Relaxed structures: P63/mmc PtSn(10-10) on P4/mbm Ta3B2(111)

4 cells of PtSn(10-10) on 2 of Ta3B2(111), with [1-213] along [01-1]; the film is strained by +3.5% and +1.9% in the plane and −2.7% along its normal. The learned potential PET-MAD placed the film on the substrate, for up to three pairs of terminations. DFT then relaxed up to 6 Å on each side of the interface, with the rest of the substrate held and the rest of the film rigid, and the same atoms of each slab alone.

The interface (40 B, 32 Pt, 32 Sn and 60 Ta atoms), relaxed in r2SCAN+rVV10:
164
Lattice="6.987 0 0 -3.08 13.6303 0 0 0 40.32" pbc="T T F"
B 1.285 0.688 7.315
B 2.336 2.003 7.316
B -0.255 7.503 7.315
B 0.796 8.818 7.316
Ta 0.187 2.644 7.594
Ta -1.353 9.46 7.594
B 5.305 4.142 7.813
B 3.765 10.957 7.813
Ta 4.549 1.834 8.226
Ta 0.401 5.384 8.225
Ta 3.009 8.649 8.226
Ta -1.139 12.199 8.225
Ta 2.898 4.025 8.368
Ta 4.882 6.507 8.37
Ta 1.358 10.841 8.368
Ta 3.342 13.322 8.37
B 2.554 6.337 9.127
B 1.014 13.152 9.127
Ta 2.133 1.087 9.444
Ta 0.593 7.902 9.444
B -0.258 1.759 9.691
B 0.952 3.273 9.69
B -1.798 8.574 9.691
B -0.588 10.088 9.69
Ta 5.626 3.879 10.113
Ta 4.086 10.694 10.113
B 3.688 5.428 10.254
B 2.148 12.243 10.254
Ta 4.821 0.919 10.994
Ta 3.09 3.121 10.987
Ta 1.349 5.317 10.993
Ta -1.18 6.52 10.988
Ta 3.281 7.734 10.994
Ta 1.55 9.936 10.987
Ta -0.191 12.132 10.993
Ta -2.72 13.335 10.988
B 2.5 0.792 11.776
B 0.96 7.608 11.776
Ta 0.553 2.35 11.937
Ta -0.987 9.165 11.937
B 5.212 2.998 12.316
B -0.592 4.478 12.316
B 3.672 9.813 12.316
B -2.132 11.293 12.316
Ta 4.067 5.126 12.697
Ta 2.527 11.941 12.697
B 2.131 6.673 12.886
B 0.591 13.488 12.886
Ta 5.803 0.946 13.627
Ta 3.276 2.155 13.627
Ta 1.54 4.354 13.627
Ta -0.196 6.552 13.627
Ta 4.264 7.761 13.627
Ta 1.736 8.97 13.627
Ta 0 11.169 13.627
Ta -1.736 13.367 13.627
B 0.947 2.045 14.357
B -0.598 8.852 14.38
Ta 5.995 3.592 14.538
Ta 4.453 10.398 14.561
B 3.66 4.231 14.906
B 4.855 5.728 14.923
B 2.126 11.041 14.949
B 3.312 12.52 14.939
Ta 2.516 6.369 15.318
Ta 0.992 13.165 15.327
B 2.126 1.093 15.475
B 0.585 7.91 15.516
Ta -0.192 0.981 16.22
Ta 4.261 2.179 16.22
Ta 1.738 3.385 16.24
Ta 0.003 5.592 16.272
Ta -1.736 7.789 16.279
Ta 2.707 8.993 16.292
Ta 0.185 10.201 16.272
Ta -1.543 12.406 16.25
B -0.587 3.286 16.943
B -2.163 10.089 17.005
Ta 4.419 4.817 17.085
Ta 2.908 11.645 17.183
B 4.879 0.14 17.577
B 2.102 5.429 17.553
B 3.326 6.965 17.573
B 0.599 12.277 17.612
Ta 2.519 0.792 17.823
B 0.578 2.344 18.026
Ta 0.98 7.591 17.951
B -0.981 9.176 18.099
Ta 5.259 2.231 18.745
Ta 0.194 4.552 18.845
Ta -1.388 11.465 18.816
Ta 0.063 0.057 18.912
Ta 3.703 9.054 18.892
Ta -1.527 6.799 18.981
Ta 1.156 10.262 18.984
Ta 2.717 3.233 19.104
B 4.825 4.513 19.245
Ta 2.977 5.938 19.62
B 3.289 11.361 19.583
Ta 1.477 12.94 19.75
Pt -0.818 8.97 20.312
Pt 2.225 0.477 20.527
Sn 0.153 2.118 20.906
Sn 1.69 8.096 20.983
Pt 4.412 1.805 21.4
Pt 4.12 12.56 21.435
Sn 4.752 4.522 21.474
Sn -0.392 11.456 21.494
Pt 4.402 7.374 21.659
Pt 2.157 10.662 21.66
Pt 2.345 5.543 22.155
Pt 0.124 4.198 22.435
Sn 4.407 9.794 22.828
Sn 2.486 2.862 22.942
Sn -0.232 6.817 22.896
Sn 1.935 13.284 22.886
Sn -1.73 13.209 24.006
Sn 1.062 9.983 24.127
Sn 5.848 2.952 24.337
Sn 3.53 6.597 24.273
Pt 1.349 2.098 25.249
Pt 1.011 7.443 25.219
Pt -1.414 10.677 25.187
Pt 0.692 12.498 25.209
Pt 6.066 0.438 25.297
Pt 3.522 3.946 25.305
Pt -1.135 5.582 25.305
Pt 3.318 9.071 25.347
Sn 3.709 1.359 26.365
Sn 1.192 4.767 26.365
Sn -1.325 8.174 26.365
Sn 3.146 11.582 26.365
Sn 0.216 1.359 27.622
Sn 4.686 4.767 27.622
Sn 2.169 8.175 27.622
Sn -0.348 11.582 27.622
Pt 2.589 0.507 28.715
Pt 4.828 2.211 28.714
Pt 0.072 3.914 28.715
Pt 2.311 5.619 28.714
Pt 4.543 7.322 28.715
Pt -0.206 9.026 28.714
Pt 2.026 10.729 28.715
Pt -2.722 12.434 28.714
Sn 2.451 3.063 29.794
Sn -0.066 6.47 29.794
Sn 4.404 9.878 29.794
Sn 1.887 13.285 29.794
Sn 5.944 3.062 31.076
Sn 3.427 6.47 31.076
Sn 0.911 9.877 31.076
Sn -1.606 13.285 31.076
Pt 6.096 0.515 32.097
Pt 1.321 2.197 32.096
Pt 3.579 3.923 32.097
Pt -1.196 5.605 32.096
Pt 1.063 7.331 32.097
Pt 3.275 9.013 32.096
Pt -1.454 10.738 32.097
Pt 0.758 12.42 32.096
Sn 3.709 1.359 33.045
Sn 1.193 4.766 33.045
Sn -1.324 8.174 33.045
Sn 3.146 11.582 33.045

The strained slab of P63/mmc PtSn(10-10) alone (32 Pt and 32 Sn atoms), relaxed in r2SCAN+rVV10:
64
Lattice="6.987 0 0 -3.08 13.6303 0 0 0 25.6" pbc="T T F"
Sn 0.218 1.408 6.716
Sn 4.688 4.816 6.716
Sn 2.171 8.223 6.716
Sn -0.345 11.631 6.716
Pt 2.587 0.559 7.75
Pt 4.835 2.259 7.751
Pt 0.071 3.966 7.75
Pt 2.319 5.666 7.751
Pt 4.541 7.374 7.75
Pt -0.198 9.074 7.751
Pt 2.024 10.782 7.75
Pt -2.715 12.481 7.751
Sn 2.453 3.113 8.67
Sn -0.064 6.52 8.67
Sn 4.407 9.928 8.67
Sn 1.89 13.335 8.67
Sn 5.946 3.113 10.032
Sn 3.43 6.521 10.032
Sn 0.913 9.928 10.032
Sn -1.604 13.336 10.032
Pt 6.079 0.551 11.072
Pt 1.344 2.268 11.072
Pt 3.562 3.958 11.072
Pt -1.173 5.676 11.072
Pt 1.045 7.366 11.072
Pt 3.297 9.084 11.072
Pt -1.471 10.774 11.072
Pt 0.78 12.491 11.072
Sn 3.711 1.41 12.172
Sn 1.194 4.817 12.172
Sn -1.322 8.225 12.172
Sn 3.148 11.633 12.172
Sn 0.218 1.41 13.429
Sn 4.688 4.818 13.429
Sn 2.171 8.225 13.429
Sn -0.345 11.633 13.429
Pt 2.591 0.557 14.522
Pt 4.83 2.262 14.521
Pt 0.075 3.965 14.522
Pt 2.313 5.669 14.521
Pt 4.545 7.372 14.522
Pt -0.203 9.077 14.521
Pt 2.028 10.78 14.522
Pt -2.72 12.484 14.521
Sn 2.453 3.113 15.601
Sn -0.064 6.521 15.601
Sn 4.406 9.928 15.601
Sn 1.89 13.336 15.601
Sn 5.946 3.113 16.884
Sn 3.43 6.52 16.884
Sn 0.913 9.928 16.884
Sn -1.604 13.335 16.884
Pt 6.098 0.566 17.904
Pt 1.323 2.248 17.903
Pt 3.582 3.974 17.904
Pt -1.193 5.656 17.903
Pt 1.065 7.381 17.904
Pt 3.277 9.063 17.903
Pt -1.452 10.789 17.904
Pt 0.76 12.471 17.903
Sn 3.712 1.409 18.852
Sn 1.195 4.817 18.852
Sn -1.322 8.225 18.852
Sn 3.148 11.632 18.852

The interface (40 B, 32 Pt, 32 Sn and 60 Ta atoms), relaxed in r2SCAN+rVV10:
164
Lattice="6.987 0 0 -3.08 13.6303 0 0 0 40.32" pbc="T T F"
Ta 2.043 6.745 7.216
Ta 0.503 13.56 7.216
B 1.408 0.568 7.603
B 2.482 1.911 7.602
B -0.132 7.383 7.603
B 0.942 8.726 7.602
Ta 0.262 2.588 7.913
Ta -1.278 9.403 7.913
B 5.293 4.149 8.133
B 3.753 10.964 8.133
Ta 4.624 1.918 8.65
Ta 2.879 4.076 8.674
Ta 0.334 5.294 8.653
Ta 4.832 6.516 8.677
Ta 3.084 8.733 8.65
Ta 1.339 10.892 8.674
Ta -1.206 12.109 8.653
Ta 3.292 13.332 8.677
B 2.492 6.385 9.455
B 0.952 13.201 9.455
Ta 2.127 1.092 9.777
Ta 0.587 7.907 9.777
B -0.238 1.749 10.044
B 0.967 3.254 10.044
B -1.778 8.564 10.044
B -0.573 10.069 10.044
Ta 5.627 3.878 10.458
Ta 4.087 10.694 10.458
B 3.678 5.437 10.582
B 2.138 12.252 10.582
Ta 3.091 3.129 11.33
Ta -1.187 6.519 11.332
Ta 1.551 9.944 11.33
Ta -2.727 13.334 11.332
Ta 4.819 0.92 11.353
Ta 1.348 5.32 11.353
Ta 3.279 7.735 11.353
Ta -0.192 12.135 11.353
B 2.496 0.796 12.123
B 0.956 7.611 12.123
Ta 0.558 2.346 12.288
Ta -0.982 9.162 12.288
B 5.212 2.998 12.664
B -0.592 4.478 12.664
B 3.672 9.813 12.664
B -2.132 11.293 12.664
Ta 4.067 5.126 13.045
Ta 2.527 11.941 13.045
B 2.131 6.673 13.234
B 0.591 13.488 13.234
Ta 5.803 0.946 13.975
Ta 3.276 2.155 13.975
Ta 1.54 4.354 13.975
Ta -0.196 6.552 13.975
Ta 4.264 7.761 13.975
Ta 1.736 8.97 13.975
Ta 0 11.169 13.975
Ta -1.736 13.367 13.975
B 0.951 2.044 14.709
B -0.593 8.855 14.732
Ta 6 3.598 14.89
Ta 4.45 10.399 14.899
B 3.666 4.244 15.275
B 4.857 5.731 15.28
B 2.12 11.036 15.271
B 3.304 12.52 15.266
Ta 0.985 13.153 15.645
Ta 2.527 6.362 15.687
B 2.128 1.084 15.848
B 0.583 7.916 15.878
Ta 4.244 2.175 16.55
Ta -0.201 0.974 16.558
Ta 1.74 3.397 16.61
Ta 0.001 5.613 16.645
Ta -1.74 7.801 16.631
Ta 2.705 8.995 16.635
Ta 0.186 10.218 16.628
Ta -1.556 12.404 16.59
B -0.573 3.294 17.296
B -2.131 10.081 17.353
Ta 4.449 4.818 17.486
Ta 2.905 11.614 17.493
B 4.797 0.095 17.881
B 2.115 5.44 17.923
B 3.329 6.949 17.924
B 0.562 12.289 17.881
Ta 2.525 0.755 18.228
Ta 0.946 7.664 18.294
B 0.591 2.308 18.394
B -0.939 9.175 18.492
Ta 5.244 2.181 18.992
Ta 3.806 13.605 19.139
Ta 0.18 4.558 19.225
Ta 3.711 9.026 19.224
Ta -1.376 11.475 19.21
Ta 2.759 3.35 19.348
Ta 5.417 6.743 19.333
Ta 1.252 10.42 19.399
B 4.921 4.398 19.719
B 3.398 11.304 19.751
Sn 2.569 6.218 20.362
Pt 0.744 2.062 20.588
Sn -0.714 9.018 20.937
Pt 0.151 6.529 21.482
Pt 1.93 8.614 21.588
Sn 5.038 2.595 21.671
Pt 4.674 5.344 21.71
Pt 4.066 10.37 21.7
Pt -0.377 11.668 21.71
Sn -2.758 13.084 21.779
Pt 2.435 3.661 22.037
Pt 1.572 13.605 22.055
Sn 2.402 1.108 22.954
Sn 0.026 4.316 22.984
Sn 4.173 7.741 22.98
Sn 1.829 11.04 23.004
Sn 0.845 7.698 24.066
Sn -1.711 11.056 24.194
Sn 3.47 4.46 24.331
Sn 5.753 0.814 24.382
Pt 1.239 0.063 25.287
Pt 5.784 3.441 25.337
Pt -1.506 8.521 25.3
Pt 0.674 10.262 25.305
Pt 3.449 1.807 25.42
Pt 0.983 5.212 25.355
Pt 3.182 6.951 25.415
Pt 2.932 11.916 25.418
Sn 1.116 2.616 26.446
Sn 5.586 6.023 26.446
Sn 3.069 9.431 26.446
Sn 0.552 12.838 26.446
Sn 4.609 2.616 27.702
Sn 2.093 6.023 27.702
Sn -0.424 9.431 27.702
Sn 4.046 12.839 27.702
Pt 4.751 0.06 28.795
Pt -0.004 1.763 28.795
Pt 2.235 3.467 28.795
Pt 4.466 5.171 28.795
Pt -0.282 6.875 28.795
Pt 1.949 8.578 28.795
Pt 4.188 10.283 28.795
Pt -0.567 11.986 28.795
Sn 2.374 0.911 29.874
Sn -0.143 4.319 29.874
Sn 4.328 7.727 29.874
Sn 1.811 11.134 29.874
Sn 5.868 0.911 31.157
Sn 3.351 4.318 31.157
Sn 0.834 7.726 31.157
Sn -1.683 11.133 31.157
Pt 1.245 0.046 32.177
Pt 3.503 1.772 32.178
Pt 5.715 3.454 32.177
Pt 0.986 5.179 32.178
Pt 3.198 6.862 32.177
Pt -1.531 8.587 32.178
Pt 0.681 10.269 32.177
Pt 2.94 11.995 32.178
Sn 1.116 2.615 33.126
Sn 5.586 6.023 33.126
Sn 3.07 9.43 33.126
Sn 0.553 12.838 33.126

The interface (40 B, 32 Pt, 32 Sn and 60 Ta atoms), relaxed in r2SCAN+rVV10:
164
Lattice="6.987 0 0 -3.08 13.6303 0 0 0 40.32" pbc="T T F"
Ta 1.685 1.448 7.238
Ta 0.145 8.264 7.238
B -0.153 2.915 7.375
B -1.693 9.73 7.375
Ta 6.167 0.615 7.874
Ta 1.941 4.073 7.874
Ta 4.627 7.43 7.874
Ta 0.401 10.888 7.874
Ta 4.478 2.848 8.05
Ta -0.608 5.222 8.05
Ta 2.938 9.664 8.05
Ta -2.148 12.037 8.05
B 4.065 5.128 8.719
B 2.525 11.943 8.719
Ta 2.096 6.702 8.958
Ta 0.556 13.517 8.958
B 1.284 0.523 9.294
B 2.497 2.04 9.295
B -0.256 7.339 9.294
B 0.957 8.855 9.295
Ta 0.182 2.645 9.732
Ta -1.358 9.46 9.732
B 5.226 4.198 9.886
B 3.686 11.014 9.886
Ta 4.631 1.879 10.592
Ta 2.894 4.086 10.602
Ta 0.371 5.291 10.592
Ta 4.823 6.498 10.603
Ta 3.091 8.694 10.592
Ta 1.354 10.901 10.602
Ta -1.168 12.107 10.592
Ta 3.283 13.313 10.603
B 2.496 6.381 11.352
B 0.956 13.196 11.352
Ta 2.096 1.117 11.544
Ta 0.556 7.932 11.544
B -0.233 1.759 11.928
B 0.958 3.246 11.928
B -1.773 8.574 11.928
B -0.582 10.062 11.928
Ta 5.611 3.892 12.307
Ta 4.071 10.707 12.307
B 3.671 5.442 12.489
B 2.132 12.257 12.489
Ta 4.816 0.924 13.231
Ta 3.08 3.123 13.231
Ta 1.344 5.321 13.231
Ta -1.183 6.53 13.231
Ta 3.276 7.739 13.231
Ta 1.54 9.938 13.231
Ta -0.196 12.136 13.231
Ta -2.723 13.345 13.231
B 2.489 0.803 13.972
B 0.949 7.618 13.972
Ta 0.553 2.35 14.161
Ta -0.987 9.165 14.161
B 5.204 3.001 14.537
B -0.592 4.488 14.537
B 3.673 9.814 14.547
B -2.131 11.295 14.546
Ta 4.061 5.132 14.932
Ta 2.531 11.938 14.931
B 2.122 6.679 15.105
B 0.585 13.494 15.1
Ta 5.797 0.952 15.849
Ta 1.73 8.965 15.849
Ta -1.735 13.385 15.846
Ta 3.271 2.163 15.855
Ta 1.534 4.363 15.858
Ta -0.2 6.559 15.856
Ta 4.258 7.765 15.86
Ta 0.001 11.177 15.858
B 0.94 2.069 16.586
B -0.598 8.862 16.586
Ta 5.97 3.605 16.735
Ta 4.458 10.406 16.784
B 3.664 4.21 17.206
B 4.873 5.717 17.189
B 2.146 11.016 17.175
B 3.345 12.521 17.177
Ta 2.498 6.369 17.523
Ta 0.988 13.18 17.511
B 2.099 1.141 17.688
B 0.545 7.932 17.698
Ta 6.755 0.989 18.425
Ta 5.223 7.787 18.445
Ta 0.215 10.224 18.448
Ta 1.724 3.449 18.466
Ta 2.666 8.924 18.542
Ta -1.509 12.505 18.52
Ta 4.21 2.091 18.637
Ta 0.016 5.655 18.628
B -0.703 3.311 18.951
B -2.077 10.121 19.122
Ta 2.937 11.603 19.326
Ta 4.382 4.832 19.379
B 4.979 0.003 19.683
B 3.398 6.911 19.662
B 0.73 12.294 19.676
B 2.135 5.74 19.763
Pt -0.953 11.367 20.803
Sn 0.324 2.576 20.901
Pt 2.973 2.947 20.888
Pt 4.082 9.227 20.905
Pt -3.057 13.539 20.985
Sn -1.302 6.836 21.134
Sn 1.332 9.753 21.124
Pt 0.877 5.211 21.393
Sn 2.53 0.437 21.696
Pt 1.564 12.365 21.834
Pt 5.297 4.02 21.915
Pt 3.056 6.858 21.861
Sn 4.124 11.31 22.698
Sn 5.389 1.309 22.93
Sn 0.711 7.709 23.032
Sn 2.931 4.506 23.101
Sn 3.855 8.072 24.147
Sn -0.557 4.707 24.229
Sn 1.224 11.488 24.319
Sn 1.853 1.224 24.402
Pt 6.477 2.124 25.323
Pt -0.769 7.244 25.308
Pt 1.463 8.933 25.348
Pt 3.697 10.645 25.267
Pt 4.277 0.427 25.396
Pt 1.762 3.807 25.39
Pt 4.007 5.528 25.396
Pt -1.082 12.317 25.443
Sn 4.128 2.973 26.445
Sn 1.611 6.381 26.445
Sn -0.905 9.789 26.445
Sn 3.565 13.196 26.445
Sn 0.635 2.974 27.701
Sn 5.105 6.381 27.701
Sn 2.589 9.789 27.701
Sn 0.072 13.196 27.701
Pt 0.777 0.418 28.794
Pt 3.009 2.121 28.794
Pt 5.247 3.825 28.794
Pt 0.492 5.528 28.794
Pt 2.73 7.233 28.794
Pt 4.962 8.936 28.794
Pt 0.214 10.64 28.794
Pt 2.445 12.344 28.794
Sn 5.387 1.269 29.874
Sn 2.87 4.677 29.874
Sn 0.353 8.084 29.874
Sn -2.163 11.492 29.874
Sn 1.893 1.269 31.156
Sn -0.624 4.676 31.156
Sn 3.847 8.084 31.156
Sn 1.33 11.491 31.156
Pt 4.257 0.404 32.176
Pt -0.472 2.13 32.177
Pt 1.74 3.812 32.176
Pt 3.999 5.537 32.177
Pt -0.776 7.219 32.176
Pt 1.482 8.945 32.177
Pt 3.694 10.627 32.176
Pt -1.035 12.352 32.177
Sn 4.129 2.973 33.125
Sn 1.612 6.381 33.125
Sn -0.905 9.788 33.125
Sn 3.565 13.196 33.125
